Relaxed structures from a DFT study of a Si dangling bond (backed by three Si, a centre of the Pb family) near the interface of SiO2 on Si(111)

They can include metastable forms and reference structures, such as a clean host or a free molecule. Learned potentials proposed many of the starting structures, and made any amorphous part.

A periodic cell (H11O170Si364, charge +1), relaxed in HSE06:
545
Lattice="11.5491 13.3358 0 -11.5491 13.3358 0 -0.2515 0.7446 30.4363" pbc="T T T"
Si -2.004 3.619 0.564
Si -2.007 16.956 0.558
Si -0.105 0.284 0.703
Si 0.026 6.903 0.743
Si 3.756 6.932 0.741
Si -5.947 10.337 0.694
Si -1.963 10.263 0.68
Si 1.848 10.28 0.736
Si 5.596 10.341 0.687
Si -3.94 13.546 0.658
Si 7.607 13.544 0.66
Si -0.104 13.617 0.692
Si 0.026 20.241 0.741
Si 3.755 20.269 0.74
Si -1.965 23.598 0.679
Si 1.848 23.617 0.737
Si 1.957 3.457 0.757
Si -7.77 13.733 0.801
Si 3.779 13.734 0.799
Si 1.956 16.795 0.757
Si -5.875 16.938 0.841
Si 5.675 16.938 0.84
Si -3.933 6.857 0.857
Si -3.935 20.194 0.856
Si -0.088 2.508 1.45
Si -3.96 9.172 1.355
Si 7.585 9.175 1.351
Si 1.852 12.524 1.447
Si -3.9 15.804 1.406
Si -0.089 15.842 1.441
Si 7.649 15.803 1.407
Si 1.897 5.724 1.493
Si -1.939 5.804 1.487
Si -0.059 9.14 1.5
Si -7.797 9.155 1.523
Si 3.751 9.155 1.522
Si -9.697 12.525 1.451
Si -5.874 12.527 1.51
Si -2.005 12.478 1.475
Si 5.673 12.527 1.511
Si 9.542 12.477 1.478
Si -1.939 19.141 1.482
Si 1.896 19.061 1.491
Si -0.06 22.478 1.499
Si -5.887 19.157 1.592
Si 5.662 19.157 1.59
Si -7.728 15.843 1.77
Si 3.821 15.843 1.77
Si -0.08 2.495 3.826
Si -1.966 5.802 3.842
Si -0.076 9.143 3.847
Si -3.935 9.162 3.756
Si 7.611 9.163 3.754
Si -9.704 12.501 3.822
Si -2.004 12.483 3.83
Si 1.845 12.501 3.818
Si 9.544 12.483 3.833
Si -3.905 15.81 3.793
Si -0.081 15.83 3.819
Si 7.644 15.809 3.794
Si -1.967 19.139 3.838
Si -0.076 22.48 3.847
Si 1.869 5.777 3.856
Si -7.778 9.154 3.868
Si 3.771 9.153 3.867
Si -5.861 12.5 3.862
Si 5.687 12.499 3.864
Si 1.869 19.114 3.853
Si -5.868 19.161 3.921
Si 5.682 19.16 3.919
Si -7.761 15.828 4.057
Si 3.789 15.826 4.056
Si -3.91 4.699 4.602
Si -2.017 8.042 4.595
Si 1.849 8.018 4.615
Si -5.838 8.063 4.633
Si 5.71 8.063 4.634
Si -7.789 11.385 4.636
Si -3.929 11.367 4.603
Si -0.074 11.376 4.61
Si 3.759 11.385 4.635
Si 7.619 11.366 4.605
Si -1.994 14.707 4.612
Si 9.554 14.706 4.616
Si -3.91 18.036 4.601
Si -0.062 18.033 4.646
Si -2.018 21.379 4.592
Si 1.849 21.355 4.614
Si -0.075 24.712 4.612
Si -0.062 4.697 4.653
Si 3.776 4.726 4.736
Si -9.726 14.702 4.667
Si -5.807 14.705 4.677
Si 1.822 14.702 4.663
Si 5.742 14.703 4.676
Si 3.776 18.06 4.731
Si -3.913 4.709 6.961
Si -0.07 4.703 7.001
Si -2.01 8.041 6.966
Si 1.849 8.028 6.968
Si -5.841 8.057 6.988
Si 5.707 8.057 6.99
Si -7.784 11.38 6.994
Si -3.924 11.365 6.965
Si -0.082 11.374 6.967
Si 3.764 11.379 6.994
Si 7.625 11.364 6.968
Si -9.721 14.699 7.021
Si -5.826 14.7 7.019
Si -2.002 14.707 6.973
Si 1.827 14.698 7.018
Si 5.724 14.699 7.019
Si 9.549 14.706 6.977
Si -3.915 18.046 6.96
Si -0.069 18.041 6.994
Si -2.011 21.378 6.964
Si 1.849 21.366 6.966
Si -0.081 24.711 6.968
Si 3.775 4.719 7.061
Si 3.776 18.054 7.055
Si 1.834 10.251 7.748
Si -2.001 16.932 7.75
Si 1.835 23.588 7.75
Si -0.096 0.248 7.79
Si -2.004 3.593 7.759
Si 1.844 3.591 7.795
Si -3.927 6.929 7.769
Si -0.078 6.934 7.758
Si 3.779 6.951 7.784
Si -5.849 10.276 7.772
Si -2 10.262 7.762
Si 5.698 10.276 7.774
Si -7.773 13.602 7.787
Si -3.91 13.579 7.771
Si -0.097 13.584 7.785
Si 3.775 13.601 7.784
Si 7.639 13.578 7.775
Si -5.827 16.934 7.765
Si 1.845 16.928 7.787
Si 5.723 16.933 7.762
Si -3.927 20.266 7.769
Si -0.077 20.272 7.753
Si 3.78 20.284 7.776
Si -1.999 23.598 7.764
Si -2.005 3.6 10.11
Si 1.845 3.595 10.139
Si -3.929 6.935 10.134
Si -0.068 6.933 10.116
Si 3.776 6.938 10.131
Si 1.823 10.241 10.102
Si -5.849 10.273 10.127
Si -2 10.266 10.128
Si 5.7 10.271 10.131
Si -3.924 13.579 10.12
Si -0.107 13.582 10.141
Si 3.772 13.602 10.149
Si 7.629 13.578 10.125
Si 11.447 13.582 10.146
Si -5.824 16.934 10.107
Si -2.008 16.941 10.097
Si 1.845 16.934 10.131
Si 5.729 16.936 10.105
Si -3.931 20.27 10.134
Si -0.068 20.274 10.112
Si 3.778 20.273 10.119
Si -1.998 23.602 10.129
Si 1.826 23.581 10.102
Si -7.777 13.602 10.151
Si -0.094 2.483 10.89
Si -1.991 5.828 10.885
Si 1.858 5.819 10.914
Si -0.094 9.139 10.941
Si -7.786 9.161 10.876
Si -3.921 9.165 10.914
Si 3.761 9.168 10.886
Si -9.714 12.46 10.883
Si -5.847 12.487 10.933
Si 1.832 12.459 10.872
Si 5.702 12.486 10.93
Si -3.908 15.802 10.884
Si -0.096 15.821 10.872
Si 7.635 15.798 10.894
Si -7.752 15.851 10.89
Si 3.798 15.853 10.878
Si -5.859 19.145 10.911
Si 5.69 19.146 10.907
Si -1.989 19.167 10.88
Si 1.859 19.158 10.904
Si -3.918 22.5 10.915
Si -0.091 22.479 10.942
Si -2.028 12.476 10.957
Si 9.526 12.476 10.962
Si -0.089 2.486 13.229
Si -1.972 5.831 13.23
Si 3.752 9.15 13.232
Si -9.725 12.444 13.226
Si 1.807 12.441 13.218
Si -3.9 15.8 13.23
Si -0.113 15.836 13.213
Si 7.66 15.801 13.248
Si -7.739 15.878 13.235
Si 3.808 15.893 13.226
Si -1.979 19.173 13.226
Si 3.755 22.493 13.213
Si 1.87 5.815 13.273
Si -0.11 9.126 13.316
Si -3.918 9.168 13.273
Si -5.853 12.489 13.297
Si -2.06 12.486 13.328
Si 5.706 12.482 13.298
Si 9.5 12.486 13.334
Si -5.871 19.131 13.269
Si 5.683 19.137 13.264
Si 1.866 19.16 13.262
Si -3.915 22.502 13.275
Si -0.107 22.469 13.318
Si -9.669 14.707 13.838
Si 1.87 14.715 13.77
Si -3.892 4.702 13.936
Si -5.862 8.048 13.942
Si 5.693 8.045 13.947
Si -3.892 18.033 13.93
Si -0.06 4.703 14.024
Si -7.788 11.36 14.023
Si 3.754 11.381 14.013
Si -5.84 14.739 14.024
Si 5.692 14.731 14.013
Si -0.063 18.049 14.012
Si 1.861 21.375 14.047
Si -2.047 8.011 14.131
Si 1.854 8.033 14.057
Si -0.137 11.365 14.058
Si -1.99 14.721 14.109
Si 9.57 14.719 14.121
Si -2.041 21.351 14.132
Si -0.122 24.707 14.068
Si -3.971 11.354 14.182
Si 7.59 11.352 14.186
Si -7.786 18.064 14.183
Si 3.761 18.077 14.172
Si -9.625 14.683 16.118
Si 1.846 14.726 16.07
Si -3.868 17.995 16.242
Si 7.692 17.999 16.248
Si -5.863 8.045 16.256
Si 5.686 8.035 16.261
Si -0.025 4.71 16.369
Si 1.871 8.025 16.41
Si -7.82 11.345 16.367
Si 3.721 11.291 16.402
Si -0.203 11.354 16.411
Si -5.842 14.749 16.367
Si 5.752 14.78 16.399
Si -0.038 18.056 16.356
Si 1.868 21.377 16.398
Si -0.179 24.701 16.424
Si -2.08 7.943 16.525
Si -1.961 14.748 16.499
Si 9.606 14.745 16.511
Si -2.079 21.281 16.527
Si -4.018 11.332 16.599
Si 7.552 11.326 16.603
Si 3.785 13.588 16.612
Si -7.785 18.069 16.627
Si 3.756 18.091 16.613
Si -7.757 13.584 17.027
Si 0.04 13.605 17.049
Si 1.717 10.258 17.108
Si -11.476 13.623 17.066
Si 1.807 16.818 17.143
Si 1.761 23.613 17.095
Si 1.811 3.45 17.152
Si -1.936 3.679 17.241
Si -4.108 6.796 17.157
Si -0.05 6.921 17.177
Si -3.948 13.639 17.171
Si 7.63 13.624 17.19
Si -5.756 16.979 17.157
Si -1.942 17.017 17.229
Si 5.783 17.025 17.16
Si -4.102 20.124 17.159
Si -0.044 20.265 17.171
Si 3.85 7.05 17.311
Si 5.583 10.144 17.286
Si -6.003 10.156 17.273
Si -2.085 10.16 17.306
Si 3.844 20.406 17.303
Si -2.053 23.498 17.311
H -7.813 13.619 18.506
O -10.993 13.794 18.639
O 0.576 13.78 18.604
O 1.524 2.994 18.727
O -4.644 6.478 18.706
O 1.628 10.305 18.735
O 1.513 16.324 18.701
O -4.642 19.803 18.706
O 1.643 23.637 18.724
O -4.116 13.855 18.794
O 7.431 13.852 18.807
O -5.415 17.218 18.761
O 6.12 17.235 18.762
O -1.823 3.909 18.876
O 4.143 7.446 18.908
O -6.308 9.849 18.883
O 5.251 9.848 18.889
O -2.018 9.958 18.948
O -1.82 17.247 18.862
O 4.133 20.785 18.903
O -2 23.294 18.955
Si 0.171 6.811 19.507
Si 1.228 14.949 19.516
Si -10.341 14.967 19.549
Si 0.171 20.155 19.503
Si -4.99 18.51 19.652
Si 6.556 18.526 19.656
H 1.216 5.83 19.873
Si -7.01 8.729 19.855
Si 4.548 8.723 19.859
H 1.218 19.174 19.869
O -1.287 6.264 20.047
O -1.287 19.601 20.038
O 0.613 8.273 20.109
O -3.556 11.686 20.114
O 7.984 11.673 20.099
O 0.606 21.617 20.105
Si 1.615 22.895 20.149
Si -2.028 4.819 20.213
Si 1.616 9.551 20.159
Si -3.504 13.292 20.162
Si 8.043 13.278 20.175
O 2.618 14.423 20.158
Si -2.025 18.154 20.202
O -1.987 13.803 20.322
O 9.554 13.788 20.345
O -8.994 14.436 20.26
Si -2.65 10.378 20.377
Si -2.64 23.715 20.379
O -3.621 4.914 20.452
O 3.149 9.196 20.512
O -3.616 18.244 20.452
O 3.142 22.529 20.517
O 0.139 1.897 20.721
O 0.189 15.189 20.717
O -6.234 18.71 20.677
O 5.311 18.722 20.679
O -3.572 9.237 21.037
O -3.555 22.567 21.04
O -6.017 8.491 21.131
O 5.541 8.492 21.134
O 1.123 10.63 21.239
O 1.116 23.978 21.223
O -1.487 10.681 21.43
O -4.324 13.834 21.404
O 7.223 13.808 21.421
Si -0.888 14.211 21.425
Si 10.652 14.223 21.441
O -1.492 24.051 21.438
O -1.427 4.147 21.529
O -6.771 14.72 21.543
O 4.788 14.707 21.521
O -1.41 17.473 21.507
Si 3.19 14.78 21.631
Si -8.367 14.798 21.697
O -0.165 12.869 21.937
O -0.147 26.228 21.945
Si -4.833 9.149 22.048
Si 6.73 9.148 22.049
Si -0.121 11.262 22.031
Si -0.114 24.618 22.028
O -8.819 16.293 22.132
O 2.719 16.274 22.058
Si -6.353 18.842 22.289
Si 5.195 18.845 22.291
Si -5.506 14.213 22.395
Si 6.036 14.202 22.399
O 1.403 6.83 22.594
O -5.231 10.609 22.615
O 6.335 10.612 22.607
O -1.511 15.102 22.628
O 1.406 20.179 22.589
O -4.902 6.077 22.683
O 10.028 15.107 22.651
O -4.903 19.421 22.677
O 3.95 6.438 22.77
O -8.894 13.774 22.841
O 2.636 13.755 22.765
O 3.956 19.785 22.773
Si -1.112 3.336 22.875
Si -1.107 16.667 22.858
H 0.617 7.225 22.971
H 0.631 20.596 22.966
O -6.42 17.436 23.078
O 5.119 17.432 23.07
O 0.432 3.43 23.23
O 0.438 16.75 23.21
O -5.949 12.964 23.281
O 5.581 12.955 23.283
O -4.425 8.386 23.436
O -4.952 15.335 23.396
O 6.581 15.328 23.398
O -4.417 21.724 23.439
Si 1.994 3.384 23.517
Si 2.006 16.704 23.458
Si 2.559 6.339 23.619
O 0.002 10.814 23.56
Si 2.558 19.671 23.608
O 0.017 24.16 23.555
Si -5.497 11.558 23.889
Si 6.052 11.551 23.886
Si -4.507 6.88 24.012
O 2.457 18.122 24.011
Si -4.503 20.215 24.009
O -1.845 3.999 24.134
O 2.449 4.803 24.067
O -1.844 17.332 24.113
Si -5.552 16.608 24.156
Si 5.988 16.608 24.153
Si 2.284 14.016 24.337
Si -9.272 14.035 24.403
O -3.111 6.313 24.631
O 0.769 13.585 24.638
O -9.202 15.625 24.65
O 2.383 15.604 24.578
O -3.106 19.646 24.622
O -10.786 13.585 24.675
O -6.723 11.049 24.8
O 4.83 11.02 24.788
O -4.313 17.387 24.805
O 7.229 17.388 24.795
O 2.306 10.849 24.939
O -4.21 11.746 24.866
O 7.335 11.753 24.865
H -1.67 13.096 24.883
H 9.871 13.093 24.895
O 2.37 7.137 25.023
Si 0.724 10.566 24.971
O 2.361 20.439 25.027
Si 0.729 23.905 24.969
O 2.307 24.208 24.953
Si -2.899 4.748 25.069
Si -2.889 18.082 25.06
O -5.727 19.957 25.057
O 5.818 19.957 25.061
O 0.578 9.008 25.313
O -8.231 13.242 25.346
O 3.324 13.22 25.279
O 0.597 22.341 25.295
O -6.522 16.198 25.377
O 5.022 16.206 25.379
Si 3.554 11.644 25.557
Si -7.996 11.659 25.583
Si -0.41 13.064 25.621
Si -0.423 26.389 25.641
O 0.033 11.553 26.045
O 0.017 24.872 26.048
Si 1.468 7.923 26.108
Si 1.47 21.251 26.102
Si -4.007 11.971 26.46
Si 7.538 11.977 26.46
O -2.457 4.638 26.619
O -2.438 17.973 26.608
Si -5.803 19.611 26.643
Si 5.749 19.611 26.646
O -2.605 11.297 26.911
O 8.938 11.299 26.911
O -4.034 13.535 26.851
O 7.516 13.541 26.85
O -0.544 13.979 26.932
Si -6.452 16.597 26.94
Si 5.1 16.602 26.942
O 0.343 7.121 26.976
O 10.988 13.958 26.959
O -5.744 18.052 27.039
O 5.818 18.051 27.043
O 0.339 20.461 26.972
O -4.499 7.041 27.171
O 2.467 8.578 27.201
O -7.78 11.448 27.174
O 3.766 11.46 27.154
O -4.498 20.369 27.17
O 2.473 21.906 27.191
O 4.377 6.812 27.271
O -5.181 11.246 27.267
O 6.362 11.256 27.267
O 4.377 20.136 27.278
O -7.902 16.663 27.618
O 3.651 16.675 27.621
O -5.618 15.473 27.729
O 5.926 15.47 27.728
O -0.61 3.145 27.803
O -0.914 9.37 27.802
O -3.049 15.738 27.8
O 8.493 15.739 27.818
O -0.603 16.486 27.812
O -0.919 22.707 27.797
Si -2.122 3.701 27.898
O -9.97 15.12 27.938
O 1.589 15.126 27.935
Si -2.117 17.037 27.892
Si 3.764 8.083 28.03
O -6.665 9.23 28.036
O 4.877 9.242 28.032
Si -6.531 10.833 28.006
Si 5.008 10.845 27.999
Si -4.238 14.687 27.964
Si 7.306 14.686 27.968
Si -0.007 14.998 28.045
Si 3.764 21.413 28.029
Si -0.017 1.659 28.052
O -2.075 7.05 28.11
Si -0.638 7.785 28.088
Si -2.23 10.272 28.101
O -2.077 20.386 28.114
Si -0.641 21.123 28.086
Si -2.236 23.608 28.098
Si -3.57 7.631 28.311
O -3.469 9.24 28.271
Si -3.572 20.966 28.31
O -3.474 22.575 28.265
Si -8.85 15.979 28.717
Si 2.704 15.985 28.718
O -2.317 4.42 29.341
O -2.325 17.754 29.335
O -0.446 1.084 29.498
O 0.012 7.619 29.549
O 3.395 7.679 29.537
O -2.064 11.099 29.474
O -6.475 11.351 29.525
O 5.056 11.362 29.519
O -4.228 14.082 29.458
O 7.311 14.075 29.46
O -0.439 14.408 29.485
O 0.013 20.96 29.546
O 3.387 21.016 29.536
O -2.069 24.433 29.472
O 1.995 3.819 29.602
O -8.033 14.92 29.641
O 3.52 14.925 29.641
O 1.998 17.159 29.603
O -4.263 7.224 29.693
H 1.608 10.985 29.682
O -4.269 20.563 29.692
H 1.61 24.324 29.683
H -6.289 17.7 29.798
H 5.262 17.698 29.797
